Relaxed structures: In0.5Al0.375Ga0.125As/GaAs0.5Sb0.5 on InP(001)

Each layer is strained to the substrate's lattice, and an alloy is one quasirandom cell.

A superlattice of the two layers (Al7As38Ga27In14Sb10), relaxed in r2SCAN:
96
Lattice="8.3226 0 0 0 8.3226 0 0 0 35.1697" pbc="T T T"
In 8.303 4.171 0.63
In 4.207 0.062 0.746
Ga 4.18 4.102 0.652
In 8.274 8.312 0.672
As 2.181 4.14 2.071
As 2.059 0.012 2.211
As 6.138 4.234 2.154
As 6.262 8.238 2.34
In 2.104 2.121 3.732
In 6.22 2.13 3.738
In 2.123 6.196 3.695
Al 6.202 6.187 3.679
As 8.214 6.12 5.1
As 4.278 6.231 5.221
As 0.001 2.187 5.266
As 4.161 2.077 5.354
Al 4.189 4.19 6.629
Ga 8.284 4.203 6.635
Al 4.194 8.282 6.635
In 8.282 8.27 6.637
As 2.081 4.274 7.933
As 6.231 4.165 8.048
As 2.189 8.21 8.043
As 6.123 8.319 8.158
In 2.118 2.119 9.449
Al 2.112 6.202 9.444
Al 6.211 2.116 9.461
Al 6.212 6.207 9.454
As 0.003 6.233 10.728
As 8.218 2.083 10.847
As 4.162 6.122 10.845
As 4.274 2.195 10.969
Ga 4.2 4.204 12.398
In 8.286 4.199 12.377
In 4.186 8.279 12.355
In 8.293 8.279 12.358
As 2.176 4.172 13.795
As 6.148 4.283 13.921
As 2.081 8.316 13.88
As 6.237 8.194 13.963
In 2.116 2.108 15.397
In 6.211 2.076 15.362
In 2.096 6.219 15.427
Al 6.225 6.242 15.427
As 8.307 2.082 16.912
As 8.218 6.239 16.886
As 4.266 6.254 16.923
As 4.181 2.073 17
Ga 8.229 4.155 18.243
Ga 8.3 0.01 18.272
Ga 4.264 4.182 18.294
Ga 4.183 8.307 18.339
As 6.266 0.009 19.696
As 6.267 4.148 19.716
Sb 2.066 4.171 19.726
As 2.057 8.321 19.667
Ga 6.317 6.248 21.044
Ga 6.255 2.068 21.097
Ga 1.986 6.367 21.145
Ga 2.074 1.967 21.166
As 4.19 2.032 22.508
As 8.301 2.046 22.512
As 8.282 6.282 22.526
Sb 4.183 6.272 22.575
Ga 8.319 4.159 23.835
Ga 8.233 0.011 23.942
Ga 4.161 4.026 23.944
Ga 4.271 0.117 24.054
Sb 2.055 0.039 25.475
As 6.287 0.049 25.454
Sb 2.042 4.12 25.468
Sb 6.277 4.131 25.464
Ga 6.249 6.367 26.869
Ga 6.35 1.973 26.983
Ga 2.082 6.242 26.985
Ga 1.957 2.077 27.101
Sb 4.191 2.049 28.494
As 8.276 2.03 28.513
Sb 4.203 6.285 28.5
Sb 8.288 6.28 28.504
Ga 8.208 4.049 29.902
Ga 4.293 4.16 30.008
Ga 4.159 0.015 30.127
Ga 8.319 0.103 30.057
Sb 2.055 4.131 31.385
As 6.286 4.127 31.431
As 6.255 0.039 31.461
As 2.064 0.056 31.477
Ga 6.334 6.239 32.757
Ga 1.974 6.322 32.819
Ga 6.235 2.09 32.881
Ga 2.099 2.033 32.97
Sb 4.171 6.188 34.248
As 8.298 6.262 34.216
As 4.199 2.144 34.331
As 8.296 2.064 34.254
